Relaxed structures from a DFT study of In on Al's site near the interface of amorphous Al2O3 on amorphous InGaZn4O7

They can include metastable forms and reference structures, such as a clean host or a free molecule. Learned potentials proposed many of the starting structures, and made any amorphous part.

A periodic cell (Al103Ga22In23O310Zn88, charge +1, net moment 1 μB), relaxed in HSE06:
546
Lattice="11 11 0 -11 11 0 0 0 25.5228" pbc="T T T"
Al -7.379 12.341 0.016
Al 3.627 12.351 0.019
Zn 3.564 15.388 0.034
Zn 3.558 4.366 0.058
Zn 0.558 1.348 0.161
O -2.429 7.758 0.156
Zn 0.563 12.342 0.162
O -5.492 14.866 0.175
O 5.516 14.899 0.158
O -2.431 18.763 0.177
Al -0.314 4.591 0.325
Al -0.308 15.585 0.332
Zn 2.248 6.966 0.351
Zn -0.476 7.917 0.422
Zn -5.908 8.632 0.37
Zn 5.101 8.641 0.372
Zn 2.239 17.968 0.366
Zn -0.477 18.898 0.436
Ga -4.348 11.495 0.5
Ga 6.65 11.5 0.493
O -3.974 9.731 0.557
O 7.008 9.731 0.565
In -3.423 5.83 0.665
In -3.413 16.83 0.675
O -7.797 8.839 0.77
O 3.209 8.837 0.765
O 2.993 5.608 1.421
O -4.984 7.205 1.414
O 6.014 7.207 1.422
Zn -2.378 13.302 1.403
Zn 8.622 13.305 1.401
O 2.999 16.606 1.424
O -7.057 12.869 1.673
O 3.965 12.871 1.675
O -0.561 1.562 1.805
O -0.56 12.564 1.806
O -3.224 3.984 2.055
O -0.132 4.479 2.108
O 0.869 7.609 2.093
In -3.247 8.455 2.095
In 7.752 8.45 2.106
O -4.124 12.361 2.1
O 6.875 12.367 2.094
O -3.225 14.981 2.053
O -0.129 15.478 2.114
O 0.879 18.594 2.096
In 5.726 14.203 2.248
In -5.273 14.191 2.26
Zn 4.464 6.52 2.372
Zn 4.465 17.523 2.368
O -2.345 6.591 2.543
Zn 1.357 5.706 2.563
Zn -8.625 8.898 2.604
Zn 2.373 8.9 2.595
Zn 1.368 16.692 2.572
O -2.346 17.581 2.551
Zn -0.298 10.905 2.754
Zn 10.705 10.895 2.753
O -1.457 9.363 2.924
O -1.456 20.349 2.936
O -9.324 10.687 3.02
O 1.679 10.69 3.02
Ga -7.945 11.968 3.029
Ga 3.065 11.97 3.026
Zn 0.334 2.795 3.149
Zn 0.336 13.791 3.153
O 4.867 4.868 3.294
O 4.884 15.881 3.298
Zn -0.504 7.707 3.542
Zn -0.499 18.692 3.534
In -2.057 4.829 3.629
O -7.199 7.912 3.613
O 3.791 7.914 3.609
O -4.038 9.591 3.615
O 6.965 9.592 3.618
In -2.052 15.814 3.63
O 2.178 2.446 3.793
O -6.604 11.018 3.823
O 4.399 11.014 3.827
Zn 6.309 11.645 3.839
O 2.185 13.447 3.781
Zn -4.694 11.647 3.85
O -5.44 13.54 4.35
O 5.537 13.544 4.341
O 1.955 5.466 4.437
Zn -5.703 8.94 4.422
Zn 5.296 8.938 4.405
O 1.965 16.457 4.446
In 3.438 3.862 4.624
Ga -2.358 10.017 4.568
Ga 8.648 10.008 4.58
In 3.452 14.856 4.612
O -0.788 3.4 4.683
O 10.275 11.163 4.75
O -0.78 14.403 4.68
Zn -5.24 5.729 4.827
O -0.726 11.169 4.761
Zn -5.225 16.691 4.814
O 0.927 8.399 4.872
O 0.933 19.388 4.86
O -1.035 6.31 5.009
O -1.033 17.313 5.01
Zn 2.605 7.311 5.066
Zn -9.965 10.34 5.106
Zn 1.049 10.355 5.076
Zn 2.616 18.308 5.071
O -3.415 5.024 5.273
O 7.676 11.428 5.333
O -3.407 15.998 5.276
O -3.329 11.417 5.354
O -4.642 7.378 5.545
O 6.359 7.359 5.504
In 0.385 4.845 5.735
O -2.058 8.634 5.741
Zn -6.763 11.462 5.709
Zn 4.248 11.458 5.716
In 0.39 15.824 5.735
O -2.073 19.635 5.78
Ga -2.863 6.879 5.882
Zn 9.422 12.549 5.895
Ga -2.866 17.854 5.872
Zn -1.586 12.493 5.976
O -6.352 15.629 6.069
O 4.639 15.643 6.07
O -5.925 9.74 6.175
O 5.098 9.733 6.169
O -8.618 11.21 6.189
O 2.387 11.203 6.184
In -4.548 14.199 6.185
In 6.442 14.232 6.151
In -0.254 7.975 6.601
In -0.247 18.938 6.582
O 1.796 3.593 6.673
O 1.777 14.551 6.684
O 3.239 7.714 6.839
O 3.239 18.72 6.845
Zn -4.39 10.812 6.9
Zn 6.631 10.808 6.88
Zn 1.519 1.667 7.012
O -5.654 12.455 6.994
O 5.362 12.464 6.997
Zn 1.487 12.624 7.041
O 8.186 13.456 7.112
Zn -5.692 8.138 7.215
Zn 5.29 8.099 7.158
O -2.812 13.428 7.168
O 0.559 6.18 7.416
Zn -8.252 9.581 7.432
Zn 2.745 9.578 7.419
O 0.555 17.15 7.415
O -0.301 1.467 7.571
O 0.762 9.401 7.616
O -0.309 12.404 7.646
O 0.742 20.415 7.559
O -2.258 6.953 7.712
O -2.269 17.882 7.694
Zn 4.691 5.115 7.949
Zn 4.681 16.111 7.961
O -4.741 15.035 8.185
O 6.267 15.052 8.169
Zn 2.313 17.787 8.236
Zn 2.306 6.814 8.256
O -4.271 9.659 8.441
Zn -1.279 2.874 8.489
Ga 1.973 3.837 8.527
O -5.403 6.76 8.511
O 5.627 6.759 8.471
O 6.793 9.718 8.45
Ga 1.96 14.811 8.53
Zn -6.771 12.193 8.562
Zn 4.226 12.186 8.559
Zn -1.273 13.823 8.581
Zn 0.046 21.84 8.631
Zn -3.68 5.668 8.738
Zn 0.054 10.779 8.748
Zn 6.986 13.339 8.725
Zn -3.974 13.377 8.831
Zn -3.669 16.616 8.793
O -7.188 10.309 8.903
O 3.828 10.302 8.873
O -8.455 13.118 8.889
O 2.531 13.087 8.901
Zn -0.687 5.772 8.981
In 8.321 8.504 9.043
Zn -0.739 16.702 8.963
O 3.127 5.126 9.095
In -2.71 8.535 9.125
O 3.109 16.105 9.092
O -2.178 4.513 9.229
O -2.205 15.444 9.341
O 0.407 4.021 9.434
O 0.403 14.996 9.453
O -1.499 10.079 9.729
O 9.48 10.122 9.654
O 2.398 7.704 9.907
O -5.323 12.425 9.91
O 5.699 12.431 9.886
O 2.399 18.691 9.885
Zn -5.329 10.267 10.079
Zn 5.707 10.257 10.073
O -2.396 13.021 10.131
O 8.577 13.066 10.058
Zn 5.551 7.28 10.326
O -9.861 10.976 10.267
O -0.529 18.126 10.253
O -3.45 7.067 10.38
O -0.452 7.083 10.391
Zn -5.468 7.279 10.375
O 1.14 10.923 10.387
O -3.442 18.105 10.354
In 2.887 9.618 10.644
In -8.171 9.609 10.661
Ga 8.521 11.359 10.735
Ga -2.395 11.317 10.822
Ga -2.589 3.75 10.927
In -8.859 12.692 10.979
In 2.142 12.689 10.989
Ga -2.568 14.68 11.116
Ga 1.098 18.25 11.072
Zn 3.52 5.115 11.164
Ga 1.175 7.293 11.183
O -6.242 8.843 11.215
O 4.8 8.838 11.185
Zn 3.434 16.123 11.196
Ga 5.399 13.497 11.339
Zn -0.268 20.902 11.33
Zn 0.394 4.408 11.401
O -3.863 10.442 11.359
O 7.129 10.465 11.395
Ga -5.613 13.465 11.385
O -4.384 14.858 11.37
O 6.638 14.883 11.354
Zn 0.383 15.39 11.427
O -7.311 14.191 11.479
O 3.701 14.204 11.451
Zn -2.01 6.899 11.71
Zn -0.129 9.894 11.693
O 3.588 11.36 11.695
Zn -2.022 17.979 11.685
O -1.443 4.891 11.801
O -7.488 11.315 11.76
O -1.421 15.961 11.842
O -6.084 6.145 11.914
O 5.01 6.126 11.856
O 1.191 19.82 12.016
O 0.668 2.63 12.134
O 1.731 5.725 12.081
O 9.705 11.357 12.135
O 1.686 16.761 12.073
O 1.442 8.828 12.195
O 0.675 13.61 12.153
O -1.246 11.342 12.254
O -1.695 8.634 12.58
O -1.599 19.666 12.618
Zn -4.604 5.28 12.76
Zn -4.515 16.286 12.77
Zn 4.87 7.848 12.915
Zn -6.331 7.855 12.942
Ga -0.826 1.846 13.019
Zn -3.372 9.6 12.998
Zn 7.758 9.636 13.024
O -2.515 13.689 12.95
O -2.438 2.78 13.111
O -5.411 12.663 13.149
O 5.65 12.703 13.107
Ga -0.847 12.913 13.082
Al 4.161 11.618 13.313
Al -6.933 11.551 13.388
O -3.04 6.18 13.598
O -3.014 17.27 13.613
Zn -1.752 4.762 13.746
Zn 0.016 19.636 13.68
O 3.262 7.324 13.848
Zn -1.334 16.385 13.794
Al 2.077 6.037 13.926
O 2.981 18.569 13.887
O -4.72 8.326 14.074
Zn -0.664 8.427 14.144
O 6.383 8.383 14.08
O 3.094 12.696 14.098
Ga -3.906 13.433 14.125
Zn 1.507 13.808 14.141
Zn -6.719 14.222 14.072
Zn 4.293 14.264 14.075
Al 1.994 17.092 14.054
Zn 1.477 2.791 14.156
O 4.284 10.089 14.179
O -7.946 12.682 14.15
Ga 7.101 13.395 14.169
O 2.767 15.476 14.244
O 2.745 4.446 14.324
O -6.813 10.026 14.328
O -4.817 15.085 14.348
O 0.256 17.787 14.283
O 0.57 6.92 14.45
In 2.416 9.06 14.398
O -0.217 15.056 14.402
O 6.202 15.073 14.356
O 0.044 1.395 14.507
O -0.192 4.092 14.47
O 0.605 9.846 14.64
O -3.869 10.648 14.613
O 7.196 10.69 14.623
O -0.058 12.564 14.641
O 1.217 20.74 14.784
Al -3.501 7.309 14.911
Al -8.191 8.977 14.928
Al -3.44 18.355 14.971
Al 5.738 9.799 15.216
Al -5.276 9.75 15.258
O -2.027 8.015 15.642
Al -10.663 11.076 15.554
Al 0.104 11.191 15.631
O -3.304 12.905 15.811
O 7.771 12.892 15.838
O -2.026 18.912 15.87
O 9.707 10.471 15.986
Al 8.098 11.179 16.022
O 4.361 16.692 16.033
O 1.863 17.026 16.026
O -1.462 10.544 16.137
Al -3.082 11.193 16.063
O -6.448 14.144 16.107
O 4.585 14.231 16.134
Al -0.193 14.839 16.112
Al -5.036 15.793 16.052
Al 5.915 15.807 16.057
Al 0.244 17.736 16.09
Al -0.157 3.902 16.179
Al 3.034 4.344 16.204
O 4.402 5.599 16.17
O -4.203 6.421 16.212
Al 0.433 6.687 16.205
Al 2.987 15.436 16.157
O -4.193 17.41 16.222
O 1.524 3.263 16.337
O 2.015 6.001 16.339
O 1.531 14.273 16.284
O 5.303 11.192 16.549
O -7.834 8.49 16.569
O 2.79 8.782 16.555
O -5.7 11.152 16.581
O -0.818 5.544 16.698
O -4.653 8.913 16.707
O 6.156 8.878 16.685
O -0.865 16.489 16.651
O -3.566 4.221 16.968
Al -1.357 8.989 16.968
O -3.574 15.2 16.985
Al -1.262 20.001 16.975
O 0.224 8.189 17.144
O -10.078 11.546 17.059
O 0.907 11.554 17.064
Al 4.854 12.804 17.127
O 0.344 19.238 17.056
Al -6.162 12.773 17.15
O -1.15 13.943 17.225
O -1.148 3.008 17.253
Al 3.498 17.476 17.42
Al 1.63 13.011 17.538
Al -3.032 13.584 17.527
Al 7.975 13.601 17.521
Al 1.63 1.986 17.573
Al -2.37 5.358 17.603
Al 3.506 6.217 17.602
Al -2.416 16.397 17.575
O 7.7 10.908 17.741
Al 6.38 7.444 17.79
Al -4.586 7.451 17.785
O -3.386 11.039 17.817
Al 1.934 19.693 17.827
Al -4.985 10.226 18.012
Al 6.023 10.224 17.962
O -7.708 12.528 17.998
O 3.299 12.575 17.954
O 3.085 15.725 17.951
O 3.164 4.517 18.075
Al 1.697 8.669 18.108
O -4.846 13.386 18.219
O 6.186 13.387 18.205
O -5.974 6.547 18.435
O 5.029 6.525 18.522
O -3.19 6.619 18.552
O 2.497 7.217 18.642
O -3.245 17.599 18.584
O 2.424 18.227 18.62
O -1.608 9.439 18.668
O -1.486 20.433 18.686
O -8.795 10.051 18.872
O 2.267 10.114 18.873
O 1.094 13.946 18.934
O 1.081 2.874 18.993
O 8.816 12.862 19.016
Al -0.804 3.06 19.125
O -5.05 8.8 19.085
O 5.971 8.814 19.084
O -2.198 12.911 19.056
Al -0.793 14.09 19.093
O -1.831 15.584 19.119
O -1.844 4.563 19.161
Al 8.922 11.109 19.227
Al -2.118 11.152 19.227
O 5.105 11.162 19.323
Al -7.677 11.341 19.303
Al 3.355 11.417 19.287
O -5.921 11.132 19.367
Al 2.513 15.186 19.5
Al 2.503 4.043 19.612
Al 5.745 14.108 19.733
Al -5.252 14.084 19.759
O 0.738 8.511 19.914
Al -1.007 8.529 20.033
O -4.545 4.703 20.058
O 1.169 5.277 20.058
Al -5.815 5.931 20.078
O 3.95 14.098 20.118
O -4.533 15.668 20.114
O 1.139 16.305 20.065
Al -0.989 19.503 20.081
Al -2.831 5.651 20.173
Al 5.231 5.914 20.153
O -7.038 14.038 20.213
Al -2.817 16.628 20.171
O 0.734 19.409 20.179
O -0.336 11.284 20.263
O 10.677 11.256 20.29
Al 2.025 17.969 20.332
Al 2.157 6.866 20.355
Al 1.175 10.229 20.418
O -1.626 7.001 20.464
Al -9.827 10.147 20.454
O -1.67 17.999 20.477
Al -5.963 8.628 20.585
Al 5.054 8.633 20.577
O -3.237 10.801 20.581
O 7.767 10.815 20.568
O 3.57 16.571 20.635
O 3.596 5.562 20.686
O -8.552 11.408 20.834
O 2.446 11.493 20.811
Al -4.884 11.318 20.891
Al 6.117 11.345 20.863
O -0.477 14.05 20.94
O -0.499 3.044 20.964
O -7.685 8.323 20.984
O 3.326 8.301 20.98
O -5.137 7.147 21.189
O 5.873 7.163 21.228
O -5.031 13.048 21.181
O 5.917 13.07 21.152
Al 0.521 4.403 21.425
Al 0.566 15.379 21.419
O -1.442 9.193 21.631
Al -0.252 1.438 21.678
O -5.693 9.961 21.679
O 5.289 9.993 21.651
Al -0.266 12.456 21.665
O -1.482 20.184 21.658
Al -6.643 13.579 21.914
Al 4.269 13.626 21.857
O 2.132 3.801 22.026
O -2.643 5.584 22.025
O 2.177 14.762 22.036
O -2.628 16.554 22.039
O 1.819 6.653 22.13
O 1.839 17.631 22.138
Al -1.957 7.321 22.183
Al -2.571 10.484 22.233
Al 8.423 10.498 22.234
Al -1.973 18.3 22.202
O 0.975 10.05 22.322
O -10.052 10.072 22.393
Al 3.283 5.316 22.541
O -1.767 12.137 22.525
O 9.24 12.138 22.535
Al 3.282 16.332 22.504
Al -8.649 11.309 22.615
Al 2.354 11.33 22.592
Al -8.017 8.054 22.752
Al 2.979 8.066 22.752
O -7.015 12.115 22.808
O 3.969 12.148 22.787
O 4.713 15.08 22.818
O 1.076 1.623 22.935
O 1.054 12.609 22.941
O -6.283 15.062 22.853
O -0.249 4.858 22.96
O 7.639 7.925 23.035
O -3.361 7.966 22.983
O -4.152 11.301 23.011
O 6.843 11.324 22.987
O -0.213 15.817 22.963
Al -5.012 7.217 23.078
Al 5.976 7.219 23.112
O -6.777 6.817 23.158
O 4.207 6.815 23.175
Al -2.072 4.616 23.346
O -0.558 7.508 23.273
Al -2.041 15.586 23.348
O -0.56 18.49 23.278
Al -0.359 9.313 23.363
Al -5.922 10.533 23.403
Al 5.074 10.565 23.381
O -3.445 14.382 23.412
O 7.55 14.393 23.39
Al -0.382 20.302 23.387
O -7.734 9.824 23.489
O 3.259 9.845 23.479
Al -3.105 12.659 23.545
Al 7.895 12.672 23.538
Al 0.812 6.362 23.653
Al 0.823 17.355 23.654
Al 1.64 3.267 23.754
Al 1.64 14.274 23.762
O -2.007 9.944 23.886
O 8.972 9.952 23.9
Al -4.949 15.218 24.032
Al 6.04 15.228 23.999
O 2.268 5.088 24.087
O -5.237 8.85 24.095
O 5.75 8.87 24.084
O 2.279 16.089 24.082
O -4.438 5.883 24.202
O 1.939 7.867 24.214
O -4.47 16.879 24.241
O 1.94 18.858 24.218
Al -3.285 8.895 24.543
Al 7.711 8.893 24.558
O -7.989 13.732 24.74
O 3.01 13.737 24.75
Al -8.881 9.559 24.997
Al 2.134 9.572 25
O 0.387 3.175 25.076
O -1.929 4.746 25.125
O 0.316 9.549 25.069
O -5.95 11.388 25.095
O 5.054 11.408 25.077
O 0.391 14.169 25.086
O -1.921 15.745 25.126
O 0.301 20.524 25.097
O -2.982 12.472 25.266
O 8.011 12.484 25.26
O 0.344 6.16 25.419
O 0.35 17.15 25.421
O -8.828 11.319 25.458
O 2.186 11.321 25.49
